Relaxed structures: R3m NiS(11-20) on P63/mmc Ru(10-10)

4 cells of NiS(11-20) on 6 of Ru(10-10), with [1-10-4] along [2-42-3]; the film is strained by +2.6% and −1.3% in the plane and −0.5% along its normal. The learned potential PET-MAD placed the film on the substrate, for up to three pairs of terminations. DFT then relaxed up to 6 Å on each side of the interface, with the rest of the substrate held and the rest of the film rigid, and the same atoms of each slab alone.

The interface (36 Ni, 60 Ru and 36 S atoms), relaxed in r2SCAN+rVV10:
132
Lattice="5.3983 4.2669 0 -5.3983 8.5338 0 0 0 38.4" pbc="T T F"
Ru 0.001 3.196 7.027
Ru 2.7 3.196 7.027
Ru -2.698 7.463 7.027
Ru 0.001 7.463 7.027
Ru 2.7 7.463 7.027
Ru 0.001 11.73 7.027
Ru -1.348 5.33 7.689
Ru 1.352 5.33 7.689
Ru 4.051 5.33 7.689
Ru -4.047 9.597 7.689
Ru -1.348 9.597 7.689
Ru 1.352 9.597 7.689
Ru -1.35 3.199 9.212
Ru 1.349 3.199 9.212
Ru 4.048 3.199 9.212
Ru -4.05 7.466 9.212
Ru -1.35 7.466 9.212
Ru 1.349 7.466 9.212
Ru 0 1.065 9.982
Ru -2.699 5.331 9.982
Ru 0 5.331 9.982
Ru 2.699 5.331 9.982
Ru -2.699 9.598 9.982
Ru 0 9.598 9.982
Ru -0.001 3.2 11.566
Ru 2.698 3.2 11.566
Ru -2.7 7.466 11.566
Ru -0.001 7.466 11.566
Ru 2.698 7.466 11.566
Ru -0.001 11.733 11.566
Ru 1.352 5.332 12.327
Ru 4.053 5.325 12.344
Ru -4.051 9.587 12.329
Ru -1.348 9.59 12.346
Ru 1.349 9.594 12.339
Ru -1.344 5.335 12.352
Ru -1.343 3.194 13.906
Ru 1.365 3.186 13.861
Ru -4.039 7.446 13.919
Ru -1.348 7.458 13.942
Ru 1.343 7.457 13.899
Ru -1.338 11.718 13.922
Ru 2.699 5.326 14.648
Ru 0.023 1.069 14.672
Ru -2.697 5.328 14.665
Ru 0.024 5.318 14.684
Ru -2.713 9.583 14.656
Ru 0.006 9.585 14.701
Ru 2.693 3.208 16.146
Ru 2.616 7.456 16.122
Ru 0.102 3.183 16.155
Ru -2.696 7.447 16.218
Ru 0.01 11.735 16.186
Ru -0.011 7.395 16.277
Ru -1.372 9.612 16.946
Ru -1.333 5.172 16.971
Ru 4.023 5.456 16.961
Ru 1.305 9.571 17.029
Ru 1.426 5.302 17.083
Ru -4.002 9.543 17.108
S -0.687 3.251 18.28
S -0.224 12.609 18.289
S -0.863 6.873 18.465
Ni 2.969 3.615 18.619
Ni 2.664 7.055 18.638
S -0.073 9.844 18.79
Ni -2.412 8.375 18.915
Ni -2.636 5.647 19.117
S 1.959 1.821 19.271
S 1.838 5.248 19.497
Ni 0.092 2.429 20.247
Ni -0.238 5.567 20.208
Ni -0.28 11.689 20.228
Ni -0.182 8.379 20.338
S -3.476 7.163 20.45
S 1.985 8.168 20.355
Ni 2.643 2.5 21.227
Ni 3.095 6.399 21.232
S 4.822 5.053 21.522
Ni -2.313 5.381 21.517
Ni -2.27 8.561 21.582
S -0.601 3.968 21.663
S -0.827 10.233 21.779
S -0.78 7.008 21.866
S 2.019 5.916 23.205
S 1.927 2.671 23.262
S -3.429 8.068 23.37
S 1.981 9.126 23.353
Ni 0.351 1.059 23.639
Ni 0.351 4.26 23.639
Ni 0.351 7.46 23.639
Ni 0.351 10.66 23.639
S -0.743 2.73 24.88
S 4.655 3.797 24.88
Ni 2.482 4.27 24.881
S -0.743 5.93 24.88
Ni -2.917 6.403 24.881
Ni 2.482 7.47 24.881
S -0.743 9.13 24.88
Ni -2.917 9.603 24.881
Ni 0.351 1.061 26.124
Ni 0.351 4.261 26.124
Ni 0.351 7.462 26.124
Ni 0.351 10.662 26.124
S 1.964 2.745 26.459
S 1.964 5.945 26.459
S -3.434 8.079 26.459
S 1.964 9.146 26.459
S -0.698 3.885 28.044
S 4.701 4.952 28.044
S -0.697 7.086 28.044
S -0.697 10.286 28.044
Ni 3.105 3.2 28.237
Ni -2.293 5.334 28.237
Ni 3.105 6.401 28.237
Ni -2.293 8.534 28.237
Ni -0.288 2.345 29.559
Ni -0.288 5.545 29.559
Ni -0.288 8.745 29.559
Ni -0.288 11.946 29.559
S 1.824 2.458 29.887
S 1.824 5.658 29.887
S -3.574 7.792 29.887
S 1.824 8.858 29.887
Ni 2.995 4.067 30.718
Ni -2.403 6.2 30.718
Ni 2.995 7.267 30.718
Ni -2.403 9.4 30.718
S -1.07 4.587 31.412
S 4.328 5.654 31.412
S -1.07 7.788 31.412
S -1.07 10.988 31.412

The strained slab of R3m NiS(11-20) alone (36 Ni and 36 S atoms), relaxed in r2SCAN+rVV10:
72
Lattice="5.3983 4.2669 0 -5.3983 8.5338 0 0 0 26.88" pbc="T T F"
S -1.302 4.925 6.917
S 4.1 5.988 6.916
S -1.298 8.121 6.916
S -1.301 11.326 6.916
Ni 2.741 7.61 7.55
Ni 2.747 4.413 7.57
Ni -2.652 6.547 7.571
Ni -2.656 9.743 7.55
S 1.5 2.799 8.282
S 1.49 6.004 8.278
S -3.908 8.138 8.277
S 1.5 9.199 8.284
Ni -0.593 2.612 8.827
Ni -0.604 5.803 8.838
Ni -0.593 9.012 8.828
Ni -0.604 12.205 8.837
Ni 2.851 2.474 9.908
Ni -2.548 4.602 9.908
Ni 2.847 5.767 9.914
Ni -2.551 7.902 9.914
S -0.582 0.996 10.29
S -0.564 4.189 10.292
S -0.583 7.396 10.291
S -0.565 10.59 10.292
S 1.995 2.534 11.84
S 1.991 5.739 11.843
S -3.408 7.872 11.843
S 1.995 8.934 11.84
Ni 0.392 0.957 12.195
Ni 0.392 4.157 12.195
Ni 0.392 7.358 12.195
Ni 0.392 10.558 12.195
S -0.703 2.628 13.436
Ni 2.522 4.168 13.437
S -0.703 5.828 13.436
Ni -2.876 6.301 13.437
Ni 2.522 7.368 13.437
S -0.703 9.028 13.436
Ni -2.876 9.501 13.437
S -0.703 12.228 13.436
Ni 0.391 0.959 14.68
Ni 0.391 4.159 14.68
Ni 0.391 7.359 14.68
Ni 0.391 10.56 14.68
S 2.004 2.643 15.015
S 2.004 5.843 15.015
S -3.394 7.977 15.015
S 2.004 9.043 15.015
S -0.657 3.783 16.601
S 4.741 4.85 16.601
S -0.657 6.983 16.601
S -0.657 10.183 16.601
Ni 3.146 3.098 16.793
Ni -2.252 5.232 16.793
Ni 3.146 6.298 16.793
Ni -2.252 8.432 16.793
Ni -0.247 2.243 18.116
Ni -0.247 5.443 18.116
Ni -0.247 8.643 18.116
Ni -0.247 11.843 18.116
S 1.865 2.356 18.444
S 1.864 5.556 18.444
S -3.534 7.689 18.444
S 1.865 8.756 18.444
Ni 3.036 3.964 19.274
Ni -2.363 6.098 19.274
Ni 3.036 7.164 19.274
Ni -2.363 9.298 19.274
S -1.03 4.485 19.969
S 4.368 5.552 19.969
S -1.03 7.685 19.969
S -1.03 10.885 19.969

The interface (36 Ni, 60 Ru and 36 S atoms), relaxed in r2SCAN+rVV10:
132
Lattice="5.3983 4.2669 0 -5.3983 8.5338 0 0 0 38.4" pbc="T T F"
Ru 0.001 3.196 7.11
Ru 2.7 3.196 7.11
Ru -2.698 7.463 7.11
Ru 0.001 7.463 7.11
Ru 2.7 7.463 7.11
Ru 0.001 11.73 7.11
Ru -1.348 5.33 7.772
Ru 1.352 5.33 7.772
Ru 4.051 5.33 7.772
Ru -4.047 9.597 7.772
Ru -1.348 9.597 7.772
Ru 1.352 9.597 7.772
Ru -1.35 3.199 9.295
Ru 1.349 3.199 9.295
Ru 4.048 3.199 9.295
Ru -4.05 7.466 9.295
Ru -1.35 7.466 9.295
Ru 1.349 7.466 9.295
Ru 0 1.065 10.065
Ru -2.699 5.331 10.065
Ru 0 5.331 10.065
Ru 2.699 5.331 10.065
Ru -2.699 9.598 10.065
Ru 0 9.598 10.065
Ru -0.001 3.2 11.649
Ru 2.698 3.2 11.649
Ru -2.7 7.466 11.649
Ru -0.001 7.466 11.649
Ru 2.698 7.466 11.649
Ru -0.001 11.733 11.649
Ru 1.347 1.067 12.426
Ru -1.355 5.334 12.417
Ru 1.354 5.335 12.43
Ru 4.04 5.331 12.408
Ru -1.35 9.595 12.415
Ru 1.348 9.591 12.423
Ru -1.368 3.193 13.97
Ru 1.347 3.213 14.01
Ru 4.033 3.198 13.97
Ru -4.047 7.462 13.991
Ru -1.337 7.468 13.993
Ru 1.35 7.459 14.034
Ru -0.016 1.077 14.709
Ru -0.032 5.329 14.744
Ru -2.693 9.584 14.746
Ru -2.68 5.34 14.758
Ru 2.723 5.332 14.771
Ru -0.011 9.609 14.752
Ru -0.075 11.761 16.223
Ru -0.051 3.177 16.251
Ru 2.713 3.168 16.282
Ru -2.626 7.487 16.281
Ru 0.012 7.48 16.346
Ru 2.679 7.461 16.301
Ru 1.268 1.009 16.985
Ru 1.325 5.213 16.965
Ru 1.324 9.775 16.999
Ru -1.321 5.296 17.107
Ru -1.33 9.586 17.098
Ru 4.083 5.338 17.212
S 2.515 8.333 18.517
S 2.581 2.153 18.579
S -3.012 7.333 18.578
Ni 0.374 2.603 18.743
Ni 0.316 12.213 18.725
S 2.483 5.269 18.911
Ni 0.37 8.654 18.904
Ni 0.31 6.051 18.984
Ni -1.916 5.649 19.812
Ni -1.876 8.973 19.794
Ni 3.59 3.627 19.902
Ni 3.625 6.836 19.885
S -0.15 1.076 20.21
S -0.199 4.273 20.178
S -0.207 10.617 20.174
S -0.415 7.447 20.442
S -2.961 8.512 21.745
S 2.494 3.168 21.794
S -2.956 5.284 21.756
S 2.481 6.402 21.796
Ni 0.863 1.524 22.129
Ni 0.856 4.699 22.124
Ni 0.848 11.104 22.113
Ni 0.849 7.919 22.176
S 5.155 4.269 23.348
S -0.24 3.196 23.358
Ni 2.993 4.709 23.369
S -0.246 6.375 23.394
Ni -2.415 6.825 23.352
Ni 3 7.905 23.376
S -0.246 9.604 23.368
Ni -2.406 10.026 23.36
Ni 0.865 1.503 24.612
Ni 0.865 4.703 24.612
Ni 0.866 7.903 24.612
Ni 0.866 11.103 24.612
S 2.479 3.187 24.948
S -2.92 5.32 24.948
S 2.479 6.387 24.948
S -2.919 8.52 24.948
S -0.221 1.052 26.501
S -0.221 4.252 26.501
S -0.222 7.452 26.501
S -0.222 10.652 26.501
Ni 3.573 3.68 26.847
Ni -1.826 5.813 26.847
Ni 3.573 6.88 26.847
Ni -1.826 9.013 26.847
S 2.477 2.213 28.07
Ni 0.296 2.498 28.073
S 2.477 5.413 28.07
Ni 0.296 5.698 28.073
S -2.922 7.547 28.07
S 2.477 8.613 28.07
Ni 0.296 8.898 28.073
Ni 0.296 12.098 28.073
Ni 3.495 3.793 29.334
Ni -1.904 5.926 29.334
Ni 3.495 6.993 29.334
Ni -1.903 9.126 29.334
S -0.096 0.798 29.718
S -0.097 3.999 29.718
S -0.096 7.199 29.718
S -0.097 10.399 29.718
Ni 1.367 2.363 30.454
Ni 1.367 5.563 30.454
Ni -4.031 7.696 30.454
Ni 1.367 8.763 30.454
S 2.546 3.939 31.312
S -2.853 6.072 31.312
S 2.546 7.139 31.312
S -2.853 9.273 31.312

The strained slab of R3m NiS(11-20) alone (36 Ni and 36 S atoms), relaxed in r2SCAN+rVV10:
72
Lattice="5.3983 4.2669 0 -5.3983 8.5338 0 0 0 26.88" pbc="T T F"
S 2.255 7.846 6.945
S -3.143 9.979 6.945
S 2.561 4.66 7.228
S -2.836 6.793 7.228
Ni 1.012 3.118 7.802
Ni 0.962 6.242 7.759
Ni -4.437 8.374 7.759
Ni 1.012 9.519 7.802
Ni 3.241 2.751 8.435
Ni -2.157 4.884 8.435
Ni 3.27 6.412 8.39
Ni -2.128 8.546 8.39
S -0.091 1.523 8.727
S -0.09 7.924 8.727
S -0.088 4.701 8.785
S -0.089 11.101 8.786
S 2.478 6.288 10.43
S -2.921 8.422 10.43
S 2.502 3.044 10.454
S -2.896 5.177 10.454
Ni 0.843 1.566 10.769
Ni 0.848 4.76 10.78
Ni 0.843 7.967 10.769
Ni 0.848 11.16 10.78
S -0.26 3.231 11.974
S 5.137 4.301 11.97
Ni 2.982 4.672 11.976
S -0.262 6.434 11.97
Ni -2.416 6.805 11.976
Ni 2.981 7.863 11.999
S -0.26 9.631 11.974
Ni -2.417 9.997 11.999
Ni 0.839 1.506 13.241
Ni 0.839 4.706 13.241
Ni 0.839 7.906 13.241
Ni 0.839 11.106 13.241
S 2.452 3.19 13.576
S -2.946 5.323 13.576
S 2.452 6.39 13.576
S -2.946 8.523 13.576
S -0.248 1.055 15.13
S -0.248 4.255 15.13
S -0.248 7.455 15.13
S -0.248 10.655 15.13
Ni 3.546 3.683 15.475
Ni -1.852 5.816 15.475
Ni 3.546 6.883 15.475
Ni -1.852 9.016 15.475
S 2.45 2.216 16.698
Ni 0.27 2.501 16.702
S 2.45 5.416 16.698
Ni 0.27 5.701 16.702
S -2.948 7.55 16.698
S 2.45 8.616 16.698
Ni 0.27 8.901 16.702
Ni 0.27 12.101 16.702
Ni 3.468 3.796 17.962
Ni -1.93 5.929 17.962
Ni 3.468 6.996 17.962
Ni -1.93 9.129 17.962
S -0.123 0.801 18.346
S -0.123 4.002 18.346
S -0.123 7.202 18.346
S -0.123 10.402 18.346
Ni 1.341 2.366 19.082
Ni 1.341 5.566 19.082
Ni -4.058 7.7 19.082
Ni 1.341 8.766 19.082
S 2.519 3.942 19.94
S -2.879 6.076 19.94
S 2.519 7.142 19.94
S -2.879 9.276 19.94

The interface (36 Ni, 60 Ru and 36 S atoms), relaxed in r2SCAN+rVV10:
132
Lattice="5.3983 4.2669 0 -5.3983 8.5338 0 0 0 38.4" pbc="T T F"
Ru 0.001 3.196 6.977
Ru 2.7 3.196 6.977
Ru -2.698 7.463 6.977
Ru 0.001 7.463 6.977
Ru 2.7 7.463 6.977
Ru 0.001 11.73 6.977
Ru -1.348 5.33 7.639
Ru 1.352 5.33 7.639
Ru 4.051 5.33 7.639
Ru -4.047 9.597 7.639
Ru -1.348 9.597 7.639
Ru 1.352 9.597 7.639
Ru -1.35 3.199 9.162
Ru 1.349 3.199 9.162
Ru 4.048 3.199 9.162
Ru -4.05 7.466 9.162
Ru -1.35 7.466 9.162
Ru 1.349 7.466 9.162
Ru 0 1.065 9.932
Ru -2.699 5.331 9.932
Ru 0 5.331 9.932
Ru 2.699 5.331 9.932
Ru -2.699 9.598 9.932
Ru 0 9.598 9.932
Ru -0.001 3.2 11.516
Ru 2.698 3.2 11.516
Ru -2.7 7.466 11.516
Ru -0.001 7.466 11.516
Ru 2.698 7.466 11.516
Ru -0.001 11.733 11.516
Ru -1.362 5.333 12.283
Ru 1.351 5.327 12.294
Ru 4.047 5.334 12.275
Ru -4.042 9.6 12.286
Ru -1.35 9.601 12.288
Ru 1.352 9.588 12.293
Ru -1.357 3.189 13.837
Ru -4.062 7.45 13.839
Ru -1.36 7.458 13.845
Ru 1.359 3.193 13.874
Ru 1.358 7.477 13.878
Ru -1.346 11.724 13.851
Ru 0.008 1.072 14.578
Ru -0.019 5.326 14.575
Ru 2.737 5.311 14.634
Ru 0.007 9.592 14.623
Ru -2.704 5.336 14.661
Ru -2.709 9.597 14.652
Ru -0.038 3.203 16.115
Ru 0.061 7.45 16.122
Ru 0.02 11.728 16.123
Ru 2.752 3.162 16.187
Ru -2.783 7.447 16.159
Ru 2.702 7.468 16.175
Ru 1.347 5.265 16.779
Ru 1.307 1.138 16.934
Ru 4.05 5.318 16.922
Ru -1.334 9.481 16.915
Ru -1.333 5.401 16.952
Ru 1.31 9.568 17.045
S -1.841 7.511 18.263
Ni -4.148 7.667 18.328
Ni 1.222 3.345 18.363
Ni 1.446 7.075 18.422
S -2.423 10.687 18.472
S -2.515 4.386 18.619
S 2.68 5.285 18.711
Ni -3.317 5.998 19.802
S 0.144 12.432 20.089
S 0.14 2.906 20.159
S 0.234 6.213 20.233
S 0.156 9.336 20.247
Ni -1.398 4.518 20.525
Ni 3.928 5.583 20.509
Ni -1.455 7.691 20.536
Ni -1.493 10.935 20.502
Ni 0.657 1.263 21.722
S -2.598 9.411 21.672
S 2.832 4.077 21.773
Ni 0.675 4.486 21.778
S 2.845 7.279 21.785
Ni 0.657 7.71 21.837
Ni 0.608 10.918 21.818
S -2.59 6.218 21.857
Ni -1.468 4.508 23.024
Ni 3.932 5.597 23.004
Ni -1.486 7.758 23.028
Ni -1.514 10.897 23.002
S 0.136 2.988 23.343
S 0.125 12.602 23.341
S 0.125 6.193 23.375
S 0.121 9.396 23.377
S 2.827 5.13 24.911
S -2.571 7.263 24.911
S 2.827 8.33 24.911
S -2.571 10.464 24.911
Ni 1.216 3.446 25.249
Ni 1.216 6.646 25.249
Ni -4.183 8.779 25.249
Ni 1.216 9.846 25.249
S 0.121 1.916 26.49
Ni 3.346 3.456 26.491
S 0.121 5.116 26.49
Ni -2.053 5.589 26.491
Ni 3.346 6.656 26.491
S 0.121 8.316 26.49
Ni -2.053 8.789 26.491
S 0.121 11.517 26.49
Ni 1.213 3.476 27.716
Ni 1.213 6.677 27.716
Ni -4.185 8.81 27.716
Ni 1.213 9.877 27.716
S 2.855 5.039 28.038
S -2.543 7.172 28.038
S 2.855 8.239 28.038
S -2.543 10.372 28.038
S 0.293 0.237 29.728
S 0.293 3.438 29.728
S 0.293 6.638 29.728
S 0.293 9.838 29.728
Ni -1.752 3.818 30.052
Ni 3.647 4.884 30.052
Ni -1.752 7.018 30.052
Ni -1.752 10.218 30.052
Ni 1.364 1.819 30.672
Ni 1.364 5.019 30.672
Ni -4.034 7.152 30.672
Ni 1.364 8.219 30.672
S 2.78 3.378 31.411
S -2.618 5.512 31.411
S 2.78 6.578 31.411
S -2.618 8.712 31.411

The strained slab of R3m NiS(11-20) alone (36 Ni and 36 S atoms), relaxed in r2SCAN+rVV10:
72
Lattice="5.3983 4.2669 0 -5.3983 8.5338 0 0 0 25.92" pbc="T T F"
S -2.497 4.247 6.535
S 2.903 5.319 6.539
S -2.495 7.452 6.538
S -2.497 10.647 6.535
Ni 1.607 3.728 7.243
Ni 1.596 6.93 7.235
Ni -3.802 9.064 7.235
Ni 1.606 10.129 7.242
S 0.305 2.122 7.918
S 0.297 5.324 7.907
S 0.304 8.522 7.917
S 0.297 11.724 7.908
Ni -1.632 4.548 8.527
Ni 3.769 5.628 8.53
Ni -1.629 7.761 8.529
Ni -1.632 10.949 8.527
S 2.801 4.1 9.767
S -2.598 6.233 9.767
S 2.8 7.301 9.787
S -2.598 9.434 9.787
Ni 0.655 1.24 9.867
Ni 0.653 4.431 9.851
Ni 0.654 7.642 9.868
Ni 0.653 10.832 9.851
Ni -1.506 4.517 11.009
Ni 3.89 5.575 11.011
Ni -1.508 7.707 11.011
Ni -1.505 10.917 11.009
S 0.082 2.996 11.365
S 0.083 6.194 11.367
S 0.083 9.396 11.365
S 0.082 12.595 11.367
S 2.804 5.139 12.905
S -2.595 7.272 12.905
S 2.804 8.339 12.905
S -2.595 10.473 12.905
Ni 1.192 3.455 13.243
Ni 1.192 6.655 13.243
Ni -4.206 8.788 13.243
Ni 1.192 9.855 13.243
S 0.098 1.925 14.484
Ni 3.322 3.465 14.485
S 0.098 5.125 14.484
Ni -2.076 5.598 14.485
Ni 3.322 6.665 14.485
S 0.098 8.325 14.484
Ni -2.076 8.798 14.485
S 0.098 11.526 14.484
Ni 1.19 3.485 15.71
Ni 1.19 6.686 15.71
Ni -4.209 8.819 15.71
Ni 1.19 9.886 15.71
S 2.832 5.048 16.032
S -2.566 7.181 16.032
S 2.832 8.248 16.032
S -2.566 10.381 16.032
S 0.269 0.246 17.722
S 0.269 3.446 17.722
S 0.269 6.647 17.722
S 0.269 9.847 17.722
Ni -1.775 3.827 18.046
Ni 3.623 4.894 18.046
Ni -1.775 7.027 18.046
Ni -1.775 10.227 18.046
Ni 1.341 1.828 18.666
Ni 1.341 5.028 18.666
Ni -4.058 7.161 18.666
Ni 1.341 8.228 18.666
S 2.757 3.387 19.405
S -2.641 5.521 19.405
S 2.757 6.587 19.405
S -2.641 8.721 19.405
